Relaxed structures: P21/m MoTe2(001) on P21/c HfO2(11-1)

2 cells of MoTe2(001) on 1 of HfO2(11-1), with [010] along [101]; the film is strained by +2.9% and −4.3% in the plane and +1.7% along its normal. The learned potential PET-MAD placed the film on the substrate, for up to three pairs of terminations. DFT then relaxed up to 6 Å on each side of the interface, with the rest of the substrate held and the rest of the film rigid, and the same atoms of each slab alone.

The interface (24 Hf, 8 Mo, 48 O and 16 Te atoms), relaxed in r2SCAN+rVV10:
96
Lattice="6.7011 0 0 3.2166 6.506 0 0 0 44.8" pbc="T T F"
O 4.355 2.137 6.735
O 1.394 1.304 7.181
O 6.086 4.485 7.28
Hf 6.097 2.254 7.63
O 5.948 0.157 7.684
O 3.078 4.288 7.843
Hf 4.458 5.872 7.904
Hf 2.988 2.244 8.165
Hf 7.857 5.16 8.19
O 3.2 0.106 8.688
O 7.709 3.191 8.893
O 4.912 2.402 9.225
O 4.22 6.134 9.865
O 8.156 5.437 10.248
O 2.738 2.02 10.465
Hf 6.169 6.36 10.789
O 5.993 4.32 10.944
Hf 7.93 3.392 11.028
Hf 4.686 2.76 11.218
O 6.627 1.845 11.332
Hf 9.644 6.339 11.495
O 3.189 4.167 11.794
O 4.452 0.744 12.002
O 4.879 6.458 12.373
O 7.72 3.814 13.042
O 4.93 3.023 13.413
O 9.41 6.116 13.621
Hf 2.956 3.932 13.931
O 2.761 1.908 14.071
Hf 4.698 1.02 14.191
Hf 1.467 0.35 14.363
O 6.621 5.967 14.482
Hf 6.426 3.943 14.622
O 6.673 1.759 14.932
O 4.452 4.853 15.141
O 8.363 4.062 15.511
O 4.503 1.417 16.18
O 1.714 0.626 16.551
O 6.194 3.72 16.76
Hf 6.441 1.535 17.069
O 9.462 6.017 17.21
Hf 4.698 5.129 17.329
Hf 8.168 4.459 17.501
O 3.404 3.57 17.62
Hf 3.209 1.546 17.761
O 6.673 5.868 18.07
O 1.235 2.456 18.279
O 5.147 1.665 18.649
O 4.503 5.526 19.319
O 8.402 4.745 19.694
O 2.976 1.316 19.901
Hf 6.435 5.649 20.199
O 6.232 3.636 20.36
Hf 1.473 2.724 20.474
O 6.869 1.164 20.739
Hf 4.937 2.087 20.657
Hf 3.21 5.639 20.897
O 3.427 3.466 21.218
O 4.708 0.045 21.45
O 5.155 5.859 21.808
O 7.953 3.064 22.465
O 5.162 2.286 22.793
O 2.97 5.382 23
Hf 5.002 0.313 23.513
Hf 3.185 3.232 23.471
O 3.091 1.191 23.83
Hf 4.927 6.111 23.783
O 6.898 5.303 23.938
Hf 6.755 3.217 24.08
O 6.812 1.02 24.361
O 4.763 4.154 24.483
O 1.846 3.393 24.933
Te 4.969 6.346 26.995
Te 8.297 6.322 26.971
Te 3.356 3.1 27.527
Te 6.649 3.113 27.525
Mo 3.277 5.605 28.926
Mo 6.629 5.609 28.942
Mo 1.688 1.519 29.079
Mo 5.034 1.482 29.111
Te 4.972 3.986 30.504
Te 8.329 3.986 30.497
Te 3.346 0.792 31.072
Te 6.72 0.781 31.062
Te 3.282 4.651 34.118
Te 6.632 4.651 34.118
Te 1.682 1.388 34.718
Te 5.033 1.388 34.718
Mo 4.96 5.375 36.085
Mo 8.311 5.375 36.085
Mo 3.345 3.021 36.265
Mo 6.696 3.021 36.265
Te 3.411 0.502 37.665
Te 6.762 0.502 37.665
Te 5.023 3.746 38.23
Te 8.374 3.746 38.23

The strained slab of P21/m MoTe2(001) alone (8 Mo and 16 Te atoms), relaxed in r2SCAN+rVV10:
24
Lattice="6.7011 0 0 3.2166 6.506 0 0 0 25.6" pbc="T T F"
Te 4.918 6.285 7.062
Te 8.268 6.285 7.062
Te 3.297 3.09 7.614
Te 6.648 3.09 7.613
Mo 3.241 5.585 9.033
Mo 6.592 5.585 9.033
Mo 1.648 1.462 9.183
Mo 4.999 1.462 9.183
Te 4.941 3.955 10.592
Te 8.292 3.955 10.592
Te 3.321 0.769 11.158
Te 6.672 0.769 11.158
Te 3.265 4.67 14.253
Te 6.616 4.67 14.253
Te 1.665 1.407 14.853
Te 5.016 1.407 14.853
Mo 4.944 5.395 16.22
Mo 8.294 5.395 16.22
Mo 3.328 3.04 16.4
Mo 6.679 3.04 16.4
Te 3.395 0.522 17.8
Te 6.745 0.522 17.8
Te 5.007 3.766 18.365
Te 8.357 3.766 18.365

The interface (24 Hf, 8 Mo, 48 O and 16 Te atoms), relaxed in r2SCAN+rVV10:
96
Lattice="6.7011 0 0 3.2166 6.506 0 0 0 44.8" pbc="T T F"
O 4.355 2.137 6.731
O 1.394 1.304 7.178
O 6.086 4.485 7.277
Hf 6.097 2.254 7.627
O 5.948 0.157 7.681
O 3.078 4.288 7.84
Hf 4.458 5.872 7.901
Hf 2.988 2.244 8.162
Hf 7.857 5.16 8.187
O 3.2 0.106 8.685
O 7.709 3.191 8.89
O 4.912 2.402 9.222
O 4.22 6.134 9.862
O 8.156 5.437 10.245
O 2.738 2.02 10.462
Hf 6.169 6.36 10.786
O 5.993 4.32 10.941
Hf 7.93 3.392 11.025
Hf 4.686 2.76 11.215
O 6.627 1.845 11.329
Hf 9.644 6.339 11.492
O 3.189 4.167 11.79
O 4.452 0.744 11.999
O 4.879 6.458 12.37
O 7.72 3.814 13.039
O 4.93 3.023 13.41
O 9.41 6.116 13.618
Hf 2.956 3.932 13.928
O 2.761 1.908 14.068
Hf 4.698 1.02 14.188
Hf 1.467 0.35 14.359
O 6.621 5.967 14.479
Hf 6.426 3.943 14.619
O 6.673 1.759 14.929
O 4.452 4.853 15.137
O 8.363 4.062 15.508
O 4.503 1.417 16.177
O 1.714 0.626 16.548
O 6.194 3.72 16.757
Hf 6.441 1.535 17.066
O 9.462 6.017 17.207
Hf 4.698 5.129 17.326
Hf 8.168 4.459 17.498
O 3.404 3.57 17.617
Hf 3.209 1.546 17.758
O 6.673 5.868 18.067
O 1.235 2.456 18.276
O 5.147 1.665 18.646
O 4.503 5.526 19.316
O 8.402 4.744 19.69
O 2.976 1.315 19.897
Hf 6.435 5.647 20.196
O 6.232 3.635 20.356
Hf 1.473 2.722 20.471
O 6.869 1.162 20.736
Hf 4.937 2.086 20.654
Hf 3.21 5.637 20.894
O 3.427 3.464 21.215
O 4.709 0.043 21.446
O 5.155 5.857 21.804
O 7.952 3.061 22.462
O 5.161 2.283 22.789
O 2.97 5.38 22.997
Hf 5.001 0.309 23.509
Hf 3.184 3.228 23.469
O 3.09 1.188 23.826
Hf 4.927 6.107 23.779
O 6.898 5.298 23.935
Hf 6.754 3.211 24.077
O 6.811 1.015 24.359
O 4.763 4.149 24.48
O 1.845 3.391 24.93
Te 4.969 6.312 26.989
Te 8.298 6.282 26.967
Te 3.357 3.054 27.521
Te 6.648 3.067 27.524
Mo 3.28 5.564 28.918
Mo 6.625 5.568 28.934
Mo 5.035 1.438 29.113
Mo 1.692 1.478 29.081
Te 4.973 3.948 30.5
Te 8.329 3.951 30.489
Te 3.349 0.731 31.071
Te 6.721 0.722 31.06
Te 3.275 3.321 34.127
Te 6.625 3.321 34.127
Te 1.672 0.05 34.726
Te 5.022 0.05 34.726
Mo 4.952 4.036 36.096
Mo 8.302 4.036 36.096
Mo 3.326 1.682 36.276
Mo 6.677 1.682 36.276
Te 3.259 5.675 37.673
Te 6.609 5.675 37.673
Te 1.651 2.411 38.239
Te 5.001 2.411 38.239

The strained slab of P21/m MoTe2(001) alone (8 Mo and 16 Te atoms), relaxed in r2SCAN+rVV10:
24
Lattice="6.7011 0 0 3.2166 6.506 0 0 0 25.6" pbc="T T F"
Te 4.936 6.231 7.135
Te 8.286 6.231 7.135
Te 3.314 3.022 7.692
Te 6.665 3.022 7.692
Mo 3.257 5.523 9.102
Mo 6.608 5.523 9.102
Mo 1.666 1.396 9.266
Mo 5.017 1.396 9.266
Te 4.958 3.9 10.665
Te 8.308 3.9 10.665
Te 3.338 0.678 11.237
Te 6.689 0.678 11.237
Te 3.252 3.23 14.253
Te 6.602 3.23 14.253
Te 4.865 6.465 14.852
Te 8.216 6.465 14.852
Mo 4.929 3.946 16.222
Mo 8.279 3.946 16.222
Mo 3.303 1.592 16.402
Mo 6.654 1.592 16.402
Te 3.236 5.585 17.799
Te 6.586 5.585 17.799
Te 1.628 2.321 18.365
Te 4.978 2.321 18.365
